Relaxed structures from a DFT study of the Frank partial of interstitial type in CdTe (F-43m)

They can include metastable forms and reference structures, such as a clean host or a free molecule. Learned potentials proposed many of the starting structures, and made any amorphous part.

A clean dipole's atoms and cell (156 Cd and 156 Te atoms), relaxed in r2SCAN:
312
Lattice="24.0055 -24.5059 0.1816 24.3001 24.5059 -0.1 0 0 9.274" pbc="T T T"
Te 17.108 3.486 0.049
Te 28.072 7.056 0.05
Te 19.892 7.171 0.043
Te 11.787 7.904 -0.01
Cd 22.622 7.996 0.045
Cd 30.743 8.083 0.041
Cd 14.544 8.567 0.033
Te 22.651 10.835 0.011
Te 30.797 10.959 0.021
Te 14.488 11.425 0.019
Cd 25.354 11.724 0.013
Cd 17.261 12.033 0.008
Cd 33.314 12.346 0.029
Te 25.356 14.558 -0.023
Te 17.245 14.863 -0.029
Cd 28.028 15.51 -0.009
Cd 19.988 15.58 -0.033
Te 27.967 18.336 -0.046
Cd 19.571 -18.304 0.138
Te 19.576 -15.484 0.142
Cd 22.254 -14.535 0.133
Te 30.385 -12.112 0.139
Cd 25.006 -10.83 0.143
Te 9.169 -9.312 0.129
Cd 6.286 -5.128 0.064
Cd 38.629 -4.854 0.095
Te 14.477 -0.368 0.147
Te 22.556 -0.435 0.143
Cd 25.282 0.435 0.141
Cd 41.339 2.336 0.137
Te 25.321 3.285 0.088
Te 33.478 3.296 0.089
Cd 28.035 4.2 0.094
Cd 19.84 4.319 0.071
Cd 35.748 5.109 0.086
Cd 38.45 9.412 0.05
Te 14.303 -12.241 0.17
Te 22.293 -11.703 0.153
Cd 33.164 -11.521 0.172
Cd 16.857 -10.923 0.165
Te 33.104 -8.652 0.171
Te 16.94 -8.059 0.193
Te 25.066 -7.993 0.157
Cd 35.861 -8.025 0.197
Cd 11.661 -7.839 0.207
Cd 27.809 -7.192 0.156
Cd 19.616 -7.036 0.174
Te 35.815 -5.147 0.22
Te 27.889 -4.337 0.158
Te 19.688 -4.183 0.19
Cd 30.638 -3.523 0.166
Cd 14.243 -3.308 0.247
Cd 22.413 -3.282 0.163
Te 30.721 -0.627 0.177
Cd 33.423 0.32 0.156
Cd 17.149 0.6 0.191
Te 11.81 -4.98 0.454
Cd 37.486 2.031 1.224
Te 7.127 1.406 1.782
Te 10.024 -1.751 2.043
Cd 4.536 2.398 2.134
Te 26.509 22.094 2.148
Cd 7.25 -1.345 2.206
Cd 7.665 5.699 2.156
Te 23.97 18.318 2.247
Cd 23.892 23.11 2.161
Te 42.791 -2.331 2.342
Cd 40.178 -1.361 2.273
Cd 45.191 2.448 2.322
Te 13.072 3.821 2.261
Cd 39.828 5.877 2.341
Cd 34.552 8.731 2.326
Cd 10.497 9.011 2.307
Te 26.733 10.824 2.333
Te 18.572 11.019 2.328
Te 34.718 11.584 2.348
Cd 21.308 11.789 2.327
Cd 29.405 11.829 2.338
Cd 13.199 12.515 2.337
Te 21.311 14.618 2.288
Te 29.438 14.678 2.313
Cd 24.01 15.492 2.292
Cd 15.937 15.864 2.287
Cd 32.022 15.889 2.347
Cd 26.631 19.27 2.268
Te 23.504 -23.082 2.392
Te 28.873 -19.33 2.42
Cd 23.558 -18.292 2.436
Te 31.695 -15.972 2.414
Te 23.593 -15.47 2.45
Cd 26.3 -14.615 2.437
Te 7.766 -5.788 2.4
Te 39.945 -5.825 2.416
Cd 42.689 -5.139 2.418
Cd 13.23 0.901 2.35
Te 40.048 1.429 2.44
Te 29.407 3.245 2.416
Te 21.213 3.366 2.394
Cd 23.943 4.221 2.404
Cd 32.088 4.259 2.403
Cd 15.818 4.586 2.355
Te 37.281 4.585 2.388
Te 23.991 7.066 2.366
Te 32.123 7.168 2.361
Te 15.817 7.455 2.354
Cd 26.698 7.979 2.366
Cd 18.568 8.177 2.358
Te 20.895 -19.236 2.454
Te 15.583 -15.806 2.468
Cd 18.186 -14.633 2.462
Te 34.441 -12.625 2.492
Te 18.247 -11.79 2.482
Te 26.342 -11.787 2.461
Cd 12.905 -11.466 2.49
Cd 29.097 -11.063 2.458
Cd 20.924 -10.797 2.473
Te 37.143 -9.13 2.514
Te 13.065 -8.608 2.529
Te 29.12 -8.213 2.474
Te 20.99 -7.953 2.491
Cd 31.879 -7.492 2.488
Cd 15.56 -7.152 2.514
Cd 23.705 -7.057 2.477
Te 31.916 -4.611 2.487
Te 23.791 -4.213 2.48
Cd 26.531 -3.371 2.476
Cd 18.313 -3.238 2.511
Te 34.714 -0.936 2.511
Te 26.648 -0.517 2.463
Te 18.488 -0.379 2.503
Cd 29.37 0.378 2.49
Cd 21.199 0.516 2.461
Te 15.618 -4.262 2.561
Cd 34.683 -3.877 2.551
Cd 10.254 -4.436 2.859
Te 10.838 0.269 3.725
Cd 8.595 1.998 4.053
Cd 36.817 0.039 4.221
Te 6.059 -2.336 4.519
Te 3.322 1.403 4.451
Te 9.011 4.738 4.469
Te 22.656 22.114 4.48
Te 38.746 -2.059 4.599
Cd 3.425 -1.403 4.566
Te 43.979 1.433 4.643
Cd 11.853 5.024 4.568
Te 11.787 7.904 4.627
Te 35.951 7.978 4.643
Te 22.651 10.835 4.648
Cd 25.354 11.724 4.65
Cd 17.261 12.033 4.645
Te 25.356 14.558 4.614
Te 17.245 14.863 4.608
Cd 28.028 15.51 4.628
Cd 19.988 15.58 4.604
Te 27.967 18.337 4.592
Te 19.981 18.398 4.557
Cd 22.663 19.287 4.562
Cd 24.724 -22.076 4.707
Cd 27.553 -18.389 4.742
Cd 30.39 -14.952 4.735
Cd 6.286 -5.128 4.701
Cd 38.629 -4.854 4.732
Cd 44.048 -1.377 4.662
Te 25.321 3.285 4.725
Te 33.478 3.296 4.726
Te 17.108 3.486 4.686
Cd 28.035 4.2 4.731
Cd 19.84 4.319 4.708
Cd 35.748 5.109 4.723
Te 41.251 5.147 4.667
Te 28.072 7.056 4.687
Te 19.892 7.171 4.68
Cd 22.622 7.996 4.682
Cd 30.743 8.084 4.678
Cd 14.544 8.567 4.67
Cd 38.451 9.411 4.687
Te 30.797 10.959 4.658
Te 14.488 11.424 4.656
Cd 33.314 12.346 4.667
Te 24.861 -19.258 4.753
Cd 19.571 -18.304 4.775
Te 27.618 -15.577 4.754
Te 19.576 -15.484 4.779
Cd 22.254 -14.535 4.77
Te 14.304 -12.241 4.807
Te 30.385 -12.111 4.776
Te 22.293 -11.703 4.79
Cd 33.164 -11.521 4.809
Cd 16.857 -10.923 4.802
Cd 25.006 -10.83 4.78
Te 9.17 -9.311 4.766
Te 33.104 -8.652 4.808
Te 16.94 -8.059 4.83
Te 25.066 -7.993 4.794
Cd 35.861 -8.025 4.835
Cd 11.66 -7.836 4.844
Cd 27.809 -7.192 4.792
Cd 19.616 -7.036 4.811
Te 27.889 -4.337 4.795
Te 19.689 -4.183 4.827
Cd 30.638 -3.523 4.803
Cd 22.413 -3.282 4.8
Te 30.72 -0.627 4.814
Te 14.476 -0.366 4.783
Te 22.556 -0.435 4.781
Cd 33.423 0.32 4.793
Cd 25.282 0.435 4.778
Cd 17.148 0.6 4.829
Cd 41.339 2.336 4.774
Te 35.815 -5.147 4.857
Cd 14.242 -3.306 4.884
Te 11.807 -4.977 5.09
Cd 37.487 2.032 5.858
Te 7.128 1.406 6.418
Te 10.03 -1.75 6.686
Cd 7.255 -1.344 6.844
Cd 4.536 2.397 6.771
Cd 7.666 5.699 6.792
Te 26.508 22.094 6.784
Cd 23.891 23.109 6.798
Cd 40.179 -1.361 6.91
Te 13.072 3.822 6.898
Cd 10.497 9.011 6.944
Te 21.311 14.618 6.925
Te 29.438 14.679 6.949
Cd 24.01 15.492 6.929
Cd 15.937 15.864 6.924
Te 23.97 18.318 6.884
Cd 26.631 19.27 6.905
Te 23.504 -23.083 7.029
Te 7.766 -5.787 7.037
Te 42.791 -2.331 6.979
Cd 13.232 0.902 6.989
Cd 45.191 2.448 6.959
Te 21.213 3.366 7.031
Cd 23.943 4.221 7.041
Cd 32.088 4.259 7.04
Cd 15.818 4.587 6.992
Te 37.281 4.584 7.025
Cd 39.828 5.876 6.978
Te 23.991 7.066 7.003
Te 32.123 7.167 6.998
Te 15.817 7.456 6.991
Cd 26.698 7.979 7.003
Cd 18.568 8.177 6.995
Cd 34.552 8.731 6.963
Te 26.733 10.824 6.97
Te 18.572 11.019 6.965
Te 34.718 11.584 6.985
Cd 21.308 11.789 6.964
Cd 29.405 11.829 6.975
Cd 13.199 12.515 6.974
Cd 32.023 15.889 6.984
Te 28.873 -19.33 7.056
Te 20.896 -19.236 7.091
Cd 23.558 -18.292 7.073
Te 31.695 -15.972 7.051
Te 15.583 -15.806 7.105
Te 23.593 -15.469 7.087
Cd 18.186 -14.633 7.099
Cd 26.3 -14.614 7.075
Te 34.441 -12.625 7.129
Te 18.247 -11.79 7.119
Te 26.342 -11.787 7.098
Cd 12.906 -11.465 7.127
Cd 29.097 -11.063 7.095
Cd 20.924 -10.797 7.11
Te 29.12 -8.213 7.111
Te 20.99 -7.953 7.128
Cd 31.879 -7.492 7.125
Cd 23.705 -7.057 7.114
Te 39.945 -5.825 7.053
Cd 42.689 -5.139 7.055
Te 31.917 -4.611 7.124
Te 23.791 -4.213 7.118
Cd 26.531 -3.371 7.113
Cd 18.313 -3.238 7.148
Te 34.715 -0.935 7.147
Te 26.648 -0.517 7.1
Te 18.488 -0.379 7.14
Cd 29.369 0.378 7.127
Cd 21.199 0.517 7.098
Te 40.048 1.428 7.077
Te 29.407 3.245 7.053
Te 37.143 -9.13 7.151
Te 13.065 -8.608 7.165
Cd 15.56 -7.152 7.151
Te 15.618 -4.262 7.197
Cd 34.683 -3.876 7.188
Cd 10.254 -4.436 7.5
Te 10.839 0.275 8.365
Cd 8.593 1.999 8.691
Cd 36.818 0.04 8.859
Te 3.322 1.403 9.088
Te 9.011 4.739 9.106
Te 22.657 22.114 9.118
Te 6.058 -2.337 9.154
Te 38.747 -2.059 9.236
Cd 3.424 -1.402 9.202
Cd 11.853 5.024 9.205
Te 19.981 18.398 9.194
Cd 22.663 19.287 9.199
Cd 24.724 -22.076 9.344
Cd 44.048 -1.377 9.299
Te 43.979 1.433 9.28
Te 41.251 5.147 9.303
Te 35.951 7.978 9.28
Te 24.861 -19.258 9.39
Cd 27.553 -18.39 9.379
Te 27.618 -15.577 9.391
Cd 30.391 -14.952 9.372

A clean dipole's atoms and cell (156 Cd and 156 Te atoms), relaxed in r2SCAN:
312
Lattice="24.0061 -24.5059 0.2121 24.2958 24.5059 0.0917 0 0 9.274" pbc="T T T"
Cd 6.96 -5.135 0.086
Cd 23.293 7.989 0.13
Te 23.322 10.828 0.124
Cd 17.932 12.027 0.087
Te 26.026 14.551 0.147
Te 17.916 14.857 0.084
Cd 20.659 15.573 0.114
Te 20.652 18.391 0.108
Cd 23.333 19.28 0.123
Cd 20.244 -18.312 0.173
Te 20.249 -15.491 0.184
Cd 14.826 -15.102 0.182
Te 14.978 -12.249 0.204
Te 22.967 -11.711 0.191
Cd 17.531 -10.93 0.2
Te 9.844 -9.32 0.151
Te 17.613 -8.066 0.225
Te 25.739 -8 0.192
Cd 12.334 -7.844 0.235
Cd 20.289 -7.043 0.207
Te 20.361 -4.19 0.219
Cd 23.085 -3.289 0.19
Te 15.149 -0.374 0.174
Te 23.228 -0.442 0.168
Cd 17.821 0.593 0.219
Te 28.743 7.049 0.163
Cd 31.413 8.076 0.205
Te 31.467 10.951 0.2
Cd 26.025 11.717 0.156
Cd 33.985 12.338 0.248
Cd 28.699 15.503 0.182
Te 28.637 18.329 0.16
Cd 39.299 -4.862 0.302
Cd 14.915 -3.313 0.276
Cd 44.721 -1.384 0.308
Te 41.92 5.14 0.281
Te 36.622 7.97 0.28
Te 39.421 -2.066 0.369
Te 12.48 -4.985 0.481
Cd 37.499 0.037 0.737
Te 7.801 1.397 1.805
Te 10.706 -1.757 2.077
Cd 7.931 -1.353 2.23
Cd 5.21 2.39 2.155
Cd 8.338 5.693 2.175
Te 2.884 -2.419 2.275
Te 13.744 3.816 2.287
Te 5.54 5.168 2.256
Cd 11.169 9.004 2.332
Te 24.179 -23.09 2.441
Te 8.44 -5.796 2.422
Cd 35.355 -3.881 2.45
Te 35.387 -0.939 2.439
Cd 30.042 0.371 2.445
Cd 13.905 0.896 2.379
Te 21.885 3.359 2.435
Cd 16.49 4.58 2.385
Te 16.489 7.449 2.386
Cd 19.24 8.17 2.418
Te 19.243 11.013 2.409
Cd 21.979 11.783 2.44
Cd 13.871 12.509 2.356
Te 21.982 14.612 2.435
Cd 16.608 15.857 2.4
Te 24.64 18.311 2.445
Cd 19.354 19.36 2.424
Cd 24.564 23.103 2.392
Te 21.569 -19.243 2.492
Cd 24.232 -18.3 2.483
Te 32.368 -15.978 2.463
Te 16.257 -15.815 2.501
Te 24.266 -15.477 2.492
Cd 18.859 -14.641 2.504
Cd 26.973 -14.621 2.482
Te 35.114 -12.631 2.544
Te 18.92 -11.798 2.518
Te 27.015 -11.794 2.501
Cd 13.58 -11.473 2.523
Cd 29.77 -11.069 2.502
Cd 21.597 -10.804 2.51
Te 37.815 -9.137 2.541
Te 29.793 -8.219 2.509
Te 21.663 -7.961 2.524
Cd 32.552 -7.498 2.526
Cd 16.233 -7.159 2.545
Cd 24.378 -7.064 2.511
Te 32.589 -4.617 2.499
Te 24.463 -4.22 2.508
Cd 27.203 -3.377 2.495
Cd 18.985 -3.245 2.54
Te 27.32 -0.523 2.47
Te 19.161 -0.386 2.531
Cd 21.871 0.509 2.486
Te 40.715 1.421 2.507
Te 30.078 3.239 2.473
Cd 24.615 4.214 2.454
Cd 32.759 4.252 2.506
Te 37.951 4.571 2.541
Te 24.662 7.059 2.451
Te 32.794 7.16 2.525
Cd 27.369 7.972 2.48
Te 27.404 10.817 2.477
Cd 30.075 11.822 2.516
Te 30.108 14.671 2.504
Cd 24.681 15.486 2.462
Cd 27.301 19.263 2.473
Te 13.739 -8.615 2.557
Te 40.616 -5.831 2.622
Te 16.291 -4.269 2.589
Te 43.464 -2.337 2.629
Cd 45.862 2.441 2.585
Cd 40.495 5.867 2.606
Cd 35.223 8.722 2.596
Te 35.389 11.576 2.569
Cd 32.693 15.881 2.559
Cd 40.852 -1.367 2.695
Cd 10.925 -4.444 2.889
Cd 38.153 2.026 3.73
Te 11.512 0.271 3.755
Cd 9.265 1.994 4.078
Te 6.735 -2.344 4.542
Te 3.996 1.396 4.473
Te 9.684 4.734 4.49
Cd 4.101 -1.409 4.593
Cd 12.525 5.017 4.593
Cd 6.959 -5.136 4.723
Te 17.78 3.479 4.716
Cd 20.512 4.312 4.749
Te 20.564 7.165 4.74
Te 12.459 7.898 4.652
Cd 15.216 8.56 4.701
Te 15.16 11.418 4.68
Cd 17.932 12.027 4.724
Te 17.916 14.857 4.721
Te 20.652 18.391 4.745
Te 23.329 22.107 4.712
Cd 25.398 -22.083 4.755
Te 25.535 -19.265 4.8
Cd 28.226 -18.397 4.789
Cd 20.244 -18.312 4.81
Te 28.291 -15.585 4.799
Te 20.249 -15.491 4.821
Cd 14.826 -15.101 4.819
Cd 31.063 -14.958 4.783
Cd 22.928 -14.542 4.812
Te 14.978 -12.248 4.841
Te 31.058 -12.118 4.82
Te 22.967 -11.711 4.828
Cd 17.531 -10.93 4.837
Cd 25.679 -10.837 4.821
Te 9.844 -9.32 4.788
Te 33.775 -8.659 4.848
Te 25.739 -8 4.829
Cd 28.482 -7.199 4.827
Cd 20.289 -7.043 4.844
Te 36.486 -5.154 4.788
Te 28.561 -4.343 4.814
Cd 31.31 -3.529 4.816
Cd 23.085 -3.289 4.827
Te 31.393 -0.634 4.762
Te 15.149 -0.374 4.812
Te 23.228 -0.442 4.804
Cd 34.096 0.313 4.786
Cd 25.954 0.428 4.789
Cd 42.008 2.328 4.808
Te 25.993 3.278 4.774
Te 34.149 3.289 4.822
Cd 28.706 4.193 4.791
Cd 36.418 5.103 4.841
Te 28.743 7.049 4.8
Cd 23.293 7.989 4.767
Cd 31.414 8.076 4.842
Te 23.322 10.828 4.761
Te 31.467 10.951 4.837
Cd 26.025 11.717 4.793
Te 26.026 14.551 4.784
Cd 28.699 15.502 4.819
Cd 20.659 15.573 4.751
Te 28.636 18.329 4.797
Cd 23.333 19.28 4.76
Cd 33.836 -11.528 4.86
Te 17.613 -8.066 4.862
Cd 36.533 -8.032 4.852
Cd 12.334 -7.846 4.872
Cd 39.299 -4.862 4.94
Te 20.361 -4.19 4.856
Cd 14.915 -3.314 4.913
Cd 44.721 -1.383 4.945
Cd 17.821 0.593 4.856
Te 44.65 1.426 4.904
Te 41.921 5.139 4.917
Te 36.622 7.971 4.917
Cd 33.985 12.338 4.885
Te 39.421 -2.066 5.006
Te 12.481 -4.987 5.118
Cd 37.498 0.036 5.378
Te 7.801 1.397 6.442
Te 10.705 -1.759 6.709
Cd 5.21 2.39 6.793
Cd 8.338 5.693 6.813
Te 2.884 -2.419 6.912
Cd 7.93 -1.354 6.866
Te 13.744 3.815 6.924
Te 5.54 5.169 6.893
Cd 13.903 0.895 7.016
Cd 16.49 4.579 7.022
Te 16.488 7.448 7.023
Cd 11.168 9.004 6.969
Te 19.243 11.013 7.046
Cd 13.871 12.509 6.993
Cd 16.608 15.857 7.037
Cd 24.564 23.103 7.029
Te 24.178 -23.09 7.078
Te 21.569 -19.243 7.13
Cd 24.232 -18.3 7.121
Te 32.368 -15.979 7.1
Te 16.257 -15.815 7.138
Te 24.266 -15.477 7.129
Cd 18.859 -14.64 7.141
Cd 26.973 -14.622 7.119
Te 27.015 -11.794 7.138
Cd 29.77 -11.07 7.139
Cd 21.597 -10.804 7.147
Te 29.793 -8.22 7.146
Cd 24.378 -7.064 7.148
Te 8.439 -5.796 7.059
Te 32.588 -4.617 7.136
Te 24.463 -4.22 7.145
Cd 35.354 -3.883 7.087
Cd 27.203 -3.377 7.132
Te 35.384 -0.941 7.075
Te 27.32 -0.523 7.107
Cd 30.042 0.371 7.083
Cd 21.871 0.509 7.123
Te 40.718 1.421 7.144
Te 30.078 3.239 7.11
Te 21.885 3.359 7.072
Cd 24.614 4.214 7.091
Cd 32.759 4.252 7.143
Te 24.662 7.059 7.088
Cd 27.369 7.972 7.116
Cd 19.239 8.17 7.055
Te 27.404 10.817 7.114
Cd 21.979 11.783 7.077
Te 21.982 14.612 7.072
Te 30.108 14.671 7.141
Cd 24.681 15.486 7.099
Te 24.64 18.311 7.082
Cd 27.301 19.263 7.111
Cd 19.354 19.36 7.061
Te 35.113 -12.631 7.181
Te 18.92 -11.798 7.155
Cd 13.58 -11.473 7.161
Te 37.815 -9.137 7.178
Te 13.739 -8.616 7.194
Te 21.663 -7.961 7.161
Cd 32.551 -7.498 7.163
Cd 16.233 -7.159 7.182
Te 16.291 -4.269 7.227
Cd 18.985 -3.245 7.177
Te 19.161 -0.386 7.168
Cd 45.861 2.441 7.222
Te 37.952 4.572 7.177
Cd 40.496 5.867 7.243
Te 32.794 7.16 7.162
Cd 35.223 8.722 7.233
Te 35.389 11.576 7.206
Cd 30.075 11.822 7.153
Cd 32.692 15.881 7.197
Te 40.616 -5.831 7.258
Te 43.465 -2.337 7.266
Cd 40.853 -1.367 7.332
Cd 10.925 -4.444 7.525
Te 11.511 0.265 8.391
Cd 38.152 2.024 8.359
Cd 9.267 1.992 8.715
Te 3.996 1.396 9.11
Te 9.684 4.732 9.127
Te 6.736 -2.344 9.179
Cd 4.102 -1.41 9.23
Cd 12.525 5.017 9.23
Te 12.459 7.898 9.289
Cd 15.216 8.56 9.338
Te 15.16 11.418 9.317
Te 23.328 22.107 9.349
Cd 25.398 -22.083 9.392
Te 25.535 -19.265 9.437
Cd 28.226 -18.397 9.427
Te 28.291 -15.585 9.437
Cd 31.063 -14.958 9.42
Cd 22.928 -14.542 9.449
Te 36.486 -5.154 9.425
Te 31.393 -0.634 9.399
Cd 34.097 0.312 9.423
Cd 25.954 0.428 9.426
Cd 42.008 2.329 9.447
Te 25.992 3.278 9.411
Te 17.78 3.479 9.353
Cd 28.706 4.193 9.428
Cd 20.512 4.312 9.386
Te 20.564 7.165 9.376
Te 31.058 -12.118 9.457
Cd 33.836 -11.528 9.497
Cd 25.679 -10.837 9.458
Te 33.775 -8.659 9.485
Cd 36.533 -8.032 9.489
Cd 28.482 -7.199 9.464
Te 28.561 -4.343 9.451
Cd 31.31 -3.529 9.453
Te 44.65 1.426 9.541
Te 34.148 3.289 9.459
Cd 36.418 5.102 9.478
